Relaxed structures: Sr3Ga3Ge2TaO14

In Sr3Ga3Ge2TaO14, one Ge atom in 4 was replaced by Al, Fe or In. All runs used one cell of 46 atoms, in which the atoms and the lattice relaxed.

Al substituting for Ge in Sr3Ga3Ge2TaO14 (P321), 1 in 4, spin-polarized, relaxed in r2SCAN:
{"group": "P3", "cell": {"a": 8.413, "c": 10.203}, "sites": [["Al", "1b", "1/3", "2/3", 0.2264], ["Ga", "3d", 0.25, 0.2495, 0.7499], ["Ga", "3d", 0.2522, 0.2508, 0.2475], ["Ge", "1b", "1/3", "2/3", 0.7327], ["Ge", "1c", "2/3", "1/3", 0.2665], ["Ge", "1c", "2/3", "1/3", 0.7668], ["O", "1b", "1/3", "2/3", 0.3987], ["O", "1b", "1/3", "2/3", 0.901], ["O", "1c", "2/3", "1/3", 0.0986], ["O", "1c", "2/3", "1/3", 0.5985], ["O", "3d", 0.092, 0.2184, 0.8837], ["O", "3d", 0.0966, 0.2192, 0.385], ["O", "3d", 0.1482, 0.6815, 0.1633], ["O", "3d", 0.1555, 0.6902, 0.6595], ["O", "3d", 0.2163, 0.0846, 0.1175], ["O", "3d", 0.2184, 0.0895, 0.6168], ["O", "3d", 0.46, 0.291, 0.3424], ["O", "3d", 0.4634, 0.3033, 0.8407], ["Sr", "3d", 0.0007, 0.4252, 0.0006], ["Sr", "3d", 0.4268, 0.004, 0.4966], ["Ta", "1a", 0, 0, 0.0002], ["Ta", "1a", 0, 0, 0.5002]]}

Al substituting for Ge in Sr3Ga3Ge2TaO14 (P321), 1 in 4, spin-polarized, relaxed in PBEsol:
{"group": "P3", "cell": {"a": 8.382, "c": 10.187}, "sites": [["Al", "1b", "1/3", "2/3", 0.2279], ["Ga", "3d", 0, 0.7493, 0.2472], ["Ga", "3d", 0.2491, 0.2485, 0.7498], ["Ge", "1b", "1/3", "2/3", 0.732], ["Ge", "1c", "2/3", "1/3", 0.2669], ["Ge", "1c", "2/3", "1/3", 0.767], ["O", "1b", "1/3", "2/3", 0.4002], ["O", "1b", "1/3", "2/3", 0.9014], ["O", "1c", "2/3", "1/3", 0.0979], ["O", "1c", "2/3", "1/3", 0.5977], ["O", "3d", 0.0896, 0.2187, 0.8838], ["O", "3d", 0.0941, 0.2195, 0.3851], ["O", "3d", 0.1505, 0.6852, 0.1597], ["O", "3d", 0.1554, 0.6916, 0.657], ["O", "3d", 0.2164, 0.0816, 0.1182], ["O", "3d", 0.2185, 0.0862, 0.6174], ["O", "3d", 0.4596, 0.2939, 0.3441], ["O", "3d", 0.4633, 0.3056, 0.8429], ["Sr", "3d", 0.0024, 0.4262, 0.0015], ["Sr", "3d", 0.4254, 0.0009, 0.4964], ["Ta", "1a", 0, 0, 0.0004], ["Ta", "1a", 0, 0, 0.5]]}

Al substituting for Ge in Sr3Ga3Ge2TaO14 (P321), 1 in 4, spin-polarized, relaxed in r2SCAN+rVV10:
{"group": "P3", "cell": {"a": 8.37, "c": 10.178}, "sites": [["Al", "1b", "1/3", "2/3", 0.2264], ["Ga", "3d", 0.249, 0.2482, 0.7497], ["Ga", "3d", 0.251, 0.2495, 0.2474], ["Ge", "1b", "1/3", "2/3", 0.7324], ["Ge", "1c", "2/3", "1/3", 0.2666], ["Ge", "1c", "2/3", "1/3", 0.7669], ["O", "1b", "1/3", "2/3", 0.399], ["O", "1b", "1/3", "2/3", 0.9012], ["O", "1c", "2/3", "1/3", 0.0983], ["O", "1c", "2/3", "1/3", 0.5982], ["O", "3d", 0.0908, 0.2189, 0.8835], ["O", "3d", 0.0957, 0.2199, 0.385], ["O", "3d", 0.148, 0.6821, 0.1626], ["O", "3d", 0.1553, 0.691, 0.6588], ["O", "3d", 0.2164, 0.082, 0.1182], ["O", "3d", 0.2187, 0.0871, 0.6173], ["O", "3d", 0.4589, 0.2894, 0.3431], ["O", "3d", 0.4624, 0.3017, 0.8415], ["Sr", "3d", 0.0007, 0.4263, 0.0002], ["Sr", "3d", 0.4279, 0.0034, 0.4962], ["Ta", "1a", 0, 0, 0.0003], ["Ta", "1a", 0, 0, 0.5002]]}

Fe substituting for Ge in Sr3Ga3Ge2TaO14 (P321), 1 in 4, spin-polarized, relaxed in r2SCAN:
{"group": "P3", "cell": {"a": 8.442, "c": 10.17}, "sites": [["Fe", "1b", "1/3", "2/3", 0.2307], ["Ga", "3d", 0.2504, 0.2416, 0.25], ["Ga", "3d", 0.2511, 0.2506, 0.7486], ["Ge", "1b", "1/3", "2/3", 0.7331], ["Ge", "1c", "2/3", "1/3", 0.2666], ["Ge", "1c", "2/3", "1/3", 0.7658], ["O", "1b", "1/3", "2/3", 0.3955], ["O", "1b", "1/3", "2/3", 0.902], ["O", "1c", "2/3", "1/3", 0.0982], ["O", "1c", "2/3", "1/3", 0.5973], ["O", "3d", 0.0946, 0.2191, 0.8837], ["O", "3d", 0.0951, 0.2181, 0.3847], ["O", "3d", 0.1363, 0.6736, 0.1668], ["O", "3d", 0.1541, 0.6866, 0.6589], ["O", "3d", 0.2149, 0.0803, 0.1171], ["O", "3d", 0.2182, 0.0891, 0.6169], ["O", "3d", 0.4591, 0.2845, 0.3437], ["O", "3d", 0.4634, 0.3016, 0.8402], ["Sr", "3d", 0.4246, 0.0021, 0.9983], ["Sr", "3d", 0.4263, 0.0072, 0.495], ["Ta", "1a", 0, 0, 0.5003], ["Ta", "1a", 0, 0, 0.9988]]}

Fe substituting for Ge in Sr3Ga3Ge2TaO14 (P321), 1 in 4, spin-polarized, relaxed in PBEsol:
{"group": "P3", "cell": {"a": 8.413, "c": 10.15}, "sites": [["Fe", "1b", "1/3", "2/3", 0.2292], ["Ga", "3d", 0.249, 0.2404, 0.2498], ["Ga", "3d", 0.2503, 0.2497, 0.7485], ["Ge", "1b", "1/3", "2/3", 0.7327], ["Ge", "1c", "2/3", "1/3", 0.2667], ["Ge", "1c", "2/3", "1/3", 0.7661], ["O", "1b", "1/3", "2/3", 0.3941], ["O", "1b", "1/3", "2/3", 0.9028], ["O", "1c", "2/3", "1/3", 0.0972], ["O", "1c", "2/3", "1/3", 0.5965], ["O", "3d", 0.0927, 0.2197, 0.8838], ["O", "3d", 0.093, 0.2186, 0.3849], ["O", "3d", 0.1355, 0.6729, 0.1652], ["O", "3d", 0.1522, 0.685, 0.6567], ["O", "3d", 0.2149, 0.0767, 0.1177], ["O", "3d", 0.2185, 0.086, 0.6174], ["O", "3d", 0.4585, 0.2855, 0.3458], ["O", "3d", 0.4626, 0.3016, 0.8427], ["Sr", "3d", 0.4247, 0.0022, 0.9984], ["Sr", "3d", 0.4261, 0.0073, 0.4945], ["Ta", "1a", 0, 0, 0.5005], ["Ta", "1a", 0, 0, 0.9986]]}

Fe substituting for Ge in Sr3Ga3Ge2TaO14 (P321), 1 in 4, spin-polarized, relaxed in r2SCAN+rVV10:
{"group": "P3", "cell": {"a": 8.398, "c": 10.146}, "sites": [["Fe", "1b", "1/3", "2/3", 0.2307], ["Ga", "3d", 0.2492, 0.2404, 0.2499], ["Ga", "3d", 0.2499, 0.2493, 0.7484], ["Ge", "1b", "1/3", "2/3", 0.7328], ["Ge", "1c", "2/3", "1/3", 0.2666], ["Ge", "1c", "2/3", "1/3", 0.7658], ["O", "1b", "1/3", "2/3", 0.3959], ["O", "1b", "1/3", "2/3", 0.9021], ["O", "1c", "2/3", "1/3", 0.0978], ["O", "1c", "2/3", "1/3", 0.597], ["O", "3d", 0.0934, 0.2196, 0.8836], ["O", "3d", 0.0941, 0.2188, 0.3847], ["O", "3d", 0.1363, 0.6743, 0.1661], ["O", "3d", 0.1544, 0.688, 0.658], ["O", "3d", 0.2151, 0.0778, 0.1178], ["O", "3d", 0.2185, 0.0866, 0.6175], ["O", "3d", 0.4583, 0.2839, 0.3443], ["O", "3d", 0.4624, 0.3003, 0.8408], ["Sr", "3d", 0.4257, 0.0019, 0.998], ["Sr", "3d", 0.4275, 0.0064, 0.4948], ["Ta", "1a", 0, 0, 0.5004], ["Ta", "1a", 0, 0, 0.9989]]}

Fe substituting for Ge in Sr3Ga3Ge2TaO14 (P321), 1 in 4, spin-polarized, relaxed in HSE06:
{"group": "P3", "cell": {"a": 8.467, "c": 10.17}, "sites": [["Fe", "1b", "1/3", "2/3", 0.2306], ["Ga", "3d", 0.2519, 0.2433, 0.2499], ["Ga", "3d", 0.2521, 0.2517, 0.7486], ["Ge", "1b", "1/3", "2/3", 0.7331], ["Ge", "1c", "2/3", "1/3", 0.2667], ["Ge", "1c", "2/3", "1/3", 0.7663], ["O", "1b", "1/3", "2/3", 0.3946], ["O", "1b", "1/3", "2/3", 0.9016], ["O", "1c", "2/3", "1/3", 0.0988], ["O", "1c", "2/3", "1/3", 0.5981], ["O", "3d", 0.0951, 0.2181, 0.8836], ["O", "3d", 0.0957, 0.2172, 0.3846], ["O", "3d", 0.1341, 0.6687, 0.1685], ["O", "3d", 0.1521, 0.6824, 0.6601], ["O", "3d", 0.2145, 0.0825, 0.1163], ["O", "3d", 0.2174, 0.0906, 0.6162], ["O", "3d", 0.4598, 0.2844, 0.3432], ["O", "3d", 0.4645, 0.303, 0.8395], ["Sr", "3d", 0.4237, 0.0031, 0.9982], ["Sr", "3d", 0.4256, 0.01, 0.4952], ["Ta", "1a", 0, 0, 0.4998], ["Ta", "1a", 0, 0, 0.9986]]}

In substituting for Ge in Sr3Ga3Ge2TaO14 (P321), 1 in 4, spin-polarized, relaxed in r2SCAN:
{"group": "P3", "cell": {"a": 8.447, "c": 10.271}, "sites": [["Ga", "3d", 0.2503, 0.2386, 0.2467], ["Ga", "3d", 0.2527, 0.2476, 0.7497], ["Ge", "1b", "1/3", "2/3", 0.7359], ["Ge", "1c", "2/3", "1/3", 0.2649], ["Ge", "1c", "2/3", "1/3", 0.7676], ["In", "1b", "1/3", "2/3", 0.2378], ["O", "1b", "1/3", "2/3", 0.4323], ["O", "1b", "1/3", "2/3", 0.9033], ["O", "1c", "2/3", "1/3", 0.0983], ["O", "1c", "2/3", "1/3", 0.6003], ["O", "3d", 0.0945, 0.217, 0.8821], ["O", "3d", 0.098, 0.2186, 0.3834], ["O", "3d", 0.1264, 0.6817, 0.1499], ["O", "3d", 0.1434, 0.6722, 0.6681], ["O", "3d", 0.2117, 0.0716, 0.1175], ["O", "3d", 0.2177, 0.0908, 0.6147], ["O", "3d", 0.4594, 0.2872, 0.842], ["O", "3d", 0.4595, 0.2862, 0.3419], ["Sr", "3d", 0.4251, 0.0009, 0.994], ["Sr", "3d", 0.4287, 0.0088, 0.4981], ["Ta", "1a", 0, 0, 0.4987], ["Ta", "1a", 0, 0, 0.9967]]}

In substituting for Ge in Sr3Ga3Ge2TaO14 (P321), 1 in 4, spin-polarized, relaxed in PBEsol:
{"group": "P3", "cell": {"a": 8.413, "c": 10.257}, "sites": [["Ga", "3d", 0.2486, 0.2385, 0.2462], ["Ga", "3d", 0.2514, 0.2462, 0.7497], ["Ge", "1b", "1/3", "2/3", 0.735], ["Ge", "1c", "2/3", "1/3", 0.2649], ["Ge", "1c", "2/3", "1/3", 0.7679], ["In", "1b", "1/3", "2/3", 0.239], ["O", "1b", "1/3", "2/3", 0.4335], ["O", "1b", "1/3", "2/3", 0.9034], ["O", "1c", "2/3", "1/3", 0.0973], ["O", "1c", "2/3", "1/3", 0.5996], ["O", "3d", 0.0918, 0.2175, 0.8821], ["O", "3d", 0.0958, 0.2194, 0.3836], ["O", "3d", 0.1281, 0.6837, 0.1472], ["O", "3d", 0.1422, 0.6722, 0.6656], ["O", "3d", 0.2119, 0.0688, 0.118], ["O", "3d", 0.218, 0.0876, 0.6152], ["O", "3d", 0.4588, 0.2884, 0.8444], ["O", "3d", 0.4592, 0.2892, 0.3435], ["Sr", "3d", 0.4248, 0.0003, 0.9945], ["Sr", "3d", 0.4282, 0.0081, 0.4979], ["Ta", "1a", 0, 0, 0.4987], ["Ta", "1a", 0, 0, 0.997]]}

In substituting for Ge in Sr3Ga3Ge2TaO14 (P321), 1 in 4, spin-polarized, relaxed in r2SCAN+rVV10:
{"group": "P3", "cell": {"a": 8.399, "c": 10.248}, "sites": [["Ga", "3d", 0.2485, 0.2379, 0.2467], ["Ga", "3d", 0.251, 0.2461, 0.7498], ["Ge", "1b", "1/3", "2/3", 0.7353], ["Ge", "1c", "2/3", "1/3", 0.2649], ["Ge", "1c", "2/3", "1/3", 0.768], ["In", "1b", "1/3", "2/3", 0.238], ["O", "1b", "1/3", "2/3", 0.4324], ["O", "1b", "1/3", "2/3", 0.9029], ["O", "1c", "2/3", "1/3", 0.0979], ["O", "1c", "2/3", "1/3", 0.6004], ["O", "3d", 0.0925, 0.2174, 0.882], ["O", "3d", 0.0966, 0.2195, 0.3836], ["O", "3d", 0.129, 0.6861, 0.1479], ["O", "3d", 0.1446, 0.6755, 0.6666], ["O", "3d", 0.2119, 0.0696, 0.1184], ["O", "3d", 0.218, 0.0883, 0.6155], ["O", "3d", 0.4587, 0.2874, 0.8428], ["O", "3d", 0.4592, 0.288, 0.3422], ["Sr", "3d", 0.4257, 0.0003, 0.9942], ["Sr", "3d", 0.4295, 0.008, 0.4984], ["Ta", "1a", 0, 0, 0.499], ["Ta", "1a", 0, 0, 0.9971]]}
